Relaxed structures: Pa-3 MgTe2(100) on F-43m CuI(110)

3 cells of MgTe2(100) on 6 of CuI(110), with [010] along [1-1-2]; the film is strained by +4.1% and −1.9% in the plane and −0.5% along its normal. The learned potential PET-MAD placed the film on the substrate, for up to three pairs of terminations. DFT then relaxed up to 6 Å on each side of the interface, with the rest of the substrate held and the rest of the film rigid, and the same atoms of each slab alone.

The interface (54 Cu, 54 I, 42 Mg and 84 Te atoms), relaxed in r2SCAN+rVV10:
234
Lattice="4.2321 5.9851 0 -16.9285 11.9703 0 0 0 56" pbc="T T F"
I -6.365 7.417 6.872
I -2.132 7.417 6.872
I 2.1 7.417 6.872
I -14.829 13.402 6.872
I -10.597 13.402 6.872
I -6.365 13.402 6.872
Cu -0.018 0.667 8.063
Cu -8.482 6.653 8.063
Cu -4.25 6.653 8.063
Cu -0.018 6.653 8.063
Cu -12.714 12.638 8.063
Cu -8.482 12.638 8.063
Cu -2.095 2.717 9.054
Cu -10.559 8.703 9.054
Cu -6.327 8.703 9.054
Cu -2.095 8.703 9.054
Cu -14.791 14.688 9.054
Cu -10.559 14.688 9.054
I -4.219 4.346 9.186
I 0.013 4.346 9.186
I -12.683 10.332 9.186
I -8.451 10.332 9.186
I -4.219 10.332 9.186
I -12.683 16.317 9.186
Cu -4.226 5.941 11.187
Cu 0.006 5.941 11.187
Cu -12.69 11.926 11.187
Cu -8.458 11.926 11.187
Cu -4.226 11.926 11.187
Cu -12.69 17.911 11.187
I -6.344 7.434 11.309
I -2.112 7.434 11.309
I 2.12 7.434 11.309
I -14.808 13.419 11.309
I -10.576 13.419 11.309
I -6.344 13.419 11.309
Cu -2.116 2.993 13.383
Cu 2.116 2.993 13.383
I -4.232 4.489 13.383
I 0 4.489 13.383
Cu -10.58 8.978 13.383
Cu -6.348 8.978 13.383
Cu -2.116 8.978 13.383
I -12.696 10.474 13.383
I -8.464 10.474 13.383
I -4.232 10.474 13.383
Cu -10.58 14.963 13.383
I -12.696 16.459 13.383
Cu 0 0 15.499
I -2.116 1.496 15.499
Cu -8.464 5.985 15.499
Cu -4.232 5.985 15.499
Cu 0 5.985 15.499
I -10.58 7.481 15.499
I -6.348 7.481 15.499
I -2.116 7.481 15.499
Cu -12.696 11.97 15.499
Cu -8.464 11.97 15.499
I -14.812 13.467 15.499
I -10.58 13.467 15.499
Cu -2.116 2.993 17.616
Cu 2.116 2.993 17.616
I -4.232 4.489 17.616
I 0 4.489 17.616
Cu -10.58 8.978 17.616
Cu -6.348 8.978 17.616
Cu -2.116 8.978 17.616
I -12.696 10.474 17.616
I -8.464 10.474 17.616
I -4.232 10.474 17.616
Cu -10.58 14.963 17.616
I -12.696 16.459 17.616
I -10.647 13.275 19.601
I -14.863 13.382 19.625
Cu -4.159 6.05 19.696
Cu 0.027 6.028 19.716
I -6.335 7.453 19.742
I -2.045 7.586 19.741
I -6.369 13.374 19.704
I -2.073 1.583 19.75
Cu -8.468 11.854 19.823
Cu -4.221 11.935 19.761
Cu -12.784 11.801 19.877
Cu -12.75 17.862 19.891
Cu -1.918 9.328 21.665
I -12.929 9.97 21.712
Cu 1.727 2.827 21.818
Cu -1.849 3.175 21.768
I -8.475 10.229 21.838
Cu -11.017 14.507 21.849
I -4.018 4.79 21.947
Cu -10.633 8.771 21.917
I -4.271 10.444 21.886
I -12.927 16.227 21.871
I 0.138 4.857 22.023
Cu -6.303 8.789 21.986
Cu -0.228 1.052 22.181
Cu -12.877 12.496 22.286
I -14.979 12.969 23.602
I -10.785 12.76 23.71
I -1.78 7.992 23.865
I -1.796 2.024 24.025
Cu -3.984 6.436 24.039
Cu -8.475 11.583 24.063
I -6.515 13.346 24.104
Cu 0.32 6.472 24.186
I -6.492 7.359 24.169
Cu -4.423 11.708 24.161
Te -4.678 10.306 26.263
Te -8.47 10.636 26.405
Te -10.367 14.584 26.372
Te -3.231 6.35 26.479
Te 0.843 5.906 26.609
Te -14.131 14.755 26.624
Mg -6.952 8.304 27.196
Mg -7.782 13.445 27.211
Mg -2.27 9.143 27.328
Mg -1.467 4.327 27.483
Mg -12.393 12.686 27.455
Mg 3.656 5.371 27.599
Te -10.904 10.261 27.753
Te 0.445 8.384 27.86
Te -5.051 12.522 27.931
Te 0.391 2.206 27.951
Te -5.446 5.995 28.088
Te -14.746 10.725 28.152
Te -7.206 9.514 29.902
Te -8.864 13.203 29.927
Te -1.612 5.582 30.034
Te -3.295 9.158 30.032
Te 2.339 5.236 30.074
Te -12.847 13.617 30.076
Mg 0.668 7.487 30.747
Mg -9.901 10.435 30.675
Mg -4.97 11.447 30.737
Mg 1.355 2.419 30.756
Mg -4.297 6.408 30.778
Mg -10.556 15.445 30.766
Te -1.278 3.318 31.566
Te -6.921 7.309 31.566
Te -1.029 9.666 31.564
Te -12.564 11.299 31.566
Te -6.672 13.656 31.564
Te -12.315 17.646 31.564
Te 0.835 6.309 33.493
Te -3.146 6.671 33.492
Te -4.808 10.299 33.493
Te -8.789 10.662 33.492
Te -10.45 14.289 33.493
Te -14.431 14.652 33.492
Mg -1.438 4.447 34.284
Mg 3.502 5.448 34.282
Mg -7.081 8.437 34.284
Mg -2.141 9.438 34.282
Mg -12.724 12.427 34.284
Mg -7.784 13.428 34.282
Te 0.27 2.22 35.073
Te -5.372 6.211 35.073
Te 0.527 8.568 35.065
Te -11.015 10.201 35.073
Te -5.116 12.558 35.065
Te -10.758 16.548 35.065
Te 2.388 5.211 36.993
Te -1.59 5.574 36.998
Te -3.255 9.201 36.993
Te -7.233 9.564 36.998
Te -8.897 13.191 36.993
Te -12.876 13.554 36.998
Mg 1.387 2.452 37.784
Mg -4.256 6.442 37.784
Mg 0.683 7.438 37.782
Mg -9.899 10.432 37.784
Mg -4.96 11.428 37.782
Mg -10.603 15.418 37.782
Te -1.278 3.318 38.575
Te -6.921 7.309 38.575
Te -1.029 9.666 38.573
Te -12.564 11.299 38.575
Te -6.672 13.656 38.573
Te -12.315 17.646 38.573
Te 0.835 6.309 40.502
Te -3.146 6.671 40.501
Te -4.808 10.299 40.502
Te -8.789 10.662 40.501
Te -10.45 14.289 40.502
Te -14.431 14.652 40.501
Mg -1.438 4.447 41.293
Mg 3.502 5.448 41.291
Mg -7.081 8.437 41.293
Mg -2.141 9.438 41.291
Mg -12.724 12.427 41.293
Mg -7.784 13.428 41.291
Te 0.27 2.22 42.082
Te -5.372 6.211 42.082
Te 0.527 8.568 42.074
Te -11.015 10.201 42.082
Te -5.116 12.558 42.074
Te -10.758 16.548 42.074
Te 2.388 5.211 44.002
Te -1.59 5.574 44.007
Te -3.255 9.201 44.002
Te -7.233 9.564 44.007
Te -8.897 13.191 44.002
Te -12.876 13.554 44.007
Mg 1.434 2.479 44.836
Mg -4.208 6.469 44.836
Mg 0.672 7.386 44.833
Mg -9.851 10.459 44.836
Mg -4.971 11.376 44.833
Mg -10.614 15.366 44.833
Te -1.273 3.278 45.502
Te -6.916 7.268 45.502
Te -0.989 9.671 45.503
Te -12.559 11.258 45.502
Te -6.632 13.661 45.503
Te -12.274 17.651 45.503
Te 0.774 6.357 47.654
Te -3.2 6.709 47.656
Te -4.869 10.347 47.654
Te -8.843 10.699 47.656
Te -10.512 14.337 47.654
Te -14.486 14.689 47.656
Mg -1.58 4.327 48.097
Mg 3.558 5.617 48.094
Mg -7.223 8.317 48.097
Mg -2.084 9.607 48.094
Mg -12.865 12.307 48.097
Mg -7.727 13.597 48.094
Te 0.141 2.286 49.161
Te -5.502 6.276 49.161
Te 0.417 8.67 49.159
Te -11.145 10.266 49.161
Te -5.226 12.66 49.159
Te -10.868 16.65 49.159

The strained slab of Pa-3 MgTe2(100) alone (42 Mg and 84 Te atoms), relaxed in r2SCAN+rVV10:
126
Lattice="4.2321 5.9851 0 -16.9285 11.9703 0 0 0 35.84" pbc="T T F"
Te 0.955 6.215 6.546
Te -3.001 6.606 6.545
Te -4.687 10.203 6.545
Te -8.642 10.598 6.545
Te -10.329 14.192 6.545
Te -14.286 14.587 6.549
Mg -1.275 4.572 7.616
Mg 3.45 5.272 7.618
Mg -6.92 8.56 7.617
Mg -2.192 9.26 7.617
Mg -12.566 12.547 7.617
Mg -7.832 13.253 7.616
Te -10.943 10.162 8.049
Te 0.339 2.183 8.052
Te -5.302 6.173 8.052
Te 0.597 8.526 8.055
Te -5.046 12.514 8.054
Te -10.691 16.504 8.054
Te 2.352 5.205 10.203
Te -1.587 5.618 10.205
Te -3.294 9.195 10.203
Te -7.229 9.609 10.205
Te -8.934 13.185 10.201
Te -12.871 13.599 10.203
Mg 1.346 2.43 10.868
Mg -4.298 6.42 10.868
Mg 0.696 7.497 10.871
Mg -9.94 10.41 10.867
Mg -4.947 11.487 10.872
Mg -10.589 15.477 10.872
Te -1.271 3.321 11.7
Te -6.914 7.311 11.7
Te -1.022 9.668 11.699
Te -12.557 11.301 11.7
Te -6.665 13.658 11.699
Te -12.308 17.648 11.699
Te 0.842 6.311 13.628
Te -3.139 6.674 13.627
Te -4.801 10.301 13.628
Te -8.782 10.664 13.627
Te -10.443 14.291 13.628
Te -14.424 14.654 13.627
Mg -1.431 4.449 14.419
Mg 3.509 5.45 14.416
Mg -7.074 8.44 14.419
Mg -2.134 9.441 14.416
Mg -12.717 12.43 14.419
Mg -7.777 13.431 14.416
Te 0.277 2.223 15.207
Te -5.365 6.213 15.207
Te 0.534 8.571 15.2
Te -11.008 10.203 15.207
Te -5.108 12.561 15.2
Te -10.751 16.551 15.2
Te 2.395 5.213 17.128
Te -1.583 5.577 17.133
Te -3.247 9.204 17.128
Te -7.226 9.567 17.133
Te -8.89 13.194 17.128
Te -12.869 13.557 17.133
Mg 1.394 2.454 17.919
Mg -4.249 6.444 17.919
Mg 0.69 7.441 17.917
Mg -9.892 10.434 17.919
Mg -4.953 11.431 17.917
Mg -10.596 15.421 17.917
Te -1.271 3.321 18.709
Te -6.914 7.311 18.709
Te -1.022 9.668 18.708
Te -12.557 11.301 18.709
Te -6.665 13.658 18.708
Te -12.308 17.648 18.708
Te 0.842 6.311 20.637
Te -3.139 6.674 20.636
Te -4.801 10.301 20.637
Te -8.782 10.664 20.636
Te -10.443 14.291 20.637
Te -14.424 14.654 20.636
Mg -1.431 4.449 21.428
Mg 3.509 5.45 21.425
Mg -7.074 8.44 21.428
Mg -2.134 9.441 21.425
Mg -12.717 12.43 21.428
Mg -7.777 13.431 21.425
Te 0.277 2.223 22.216
Te -5.365 6.213 22.216
Te 0.534 8.571 22.209
Te -11.008 10.203 22.216
Te -5.108 12.561 22.209
Te -10.751 16.551 22.209
Te 2.395 5.213 24.137
Te -1.583 5.577 24.142
Te -3.247 9.204 24.137
Te -7.226 9.567 24.142
Te -8.89 13.194 24.137
Te -12.869 13.557 24.142
Mg 1.441 2.482 24.971
Mg -4.201 6.472 24.971
Mg 0.679 7.388 24.967
Mg -9.844 10.462 24.971
Mg -4.964 11.378 24.967
Mg -10.607 15.368 24.967
Te -1.266 3.281 25.637
Te -5.214 3.688 25.638
Te -6.909 7.271 25.637
Te -10.857 7.678 25.638
Te -12.552 11.261 25.637
Te -16.5 11.668 25.638
Te 0.781 6.359 27.789
Te -3.193 6.711 27.79
Te -4.862 10.349 27.789
Te -8.836 10.701 27.79
Te -10.505 14.339 27.789
Te -14.479 14.691 27.79
Mg -1.573 4.33 28.231
Mg 3.566 5.62 28.228
Mg -7.216 8.32 28.231
Mg -2.077 9.61 28.228
Mg -12.858 12.31 28.231
Mg -7.72 13.6 28.228
Te 0.148 2.288 29.296
Te -5.495 6.278 29.296
Te 0.424 8.672 29.293
Te -11.138 10.268 29.296
Te -5.219 12.663 29.293
Te -10.861 16.653 29.293
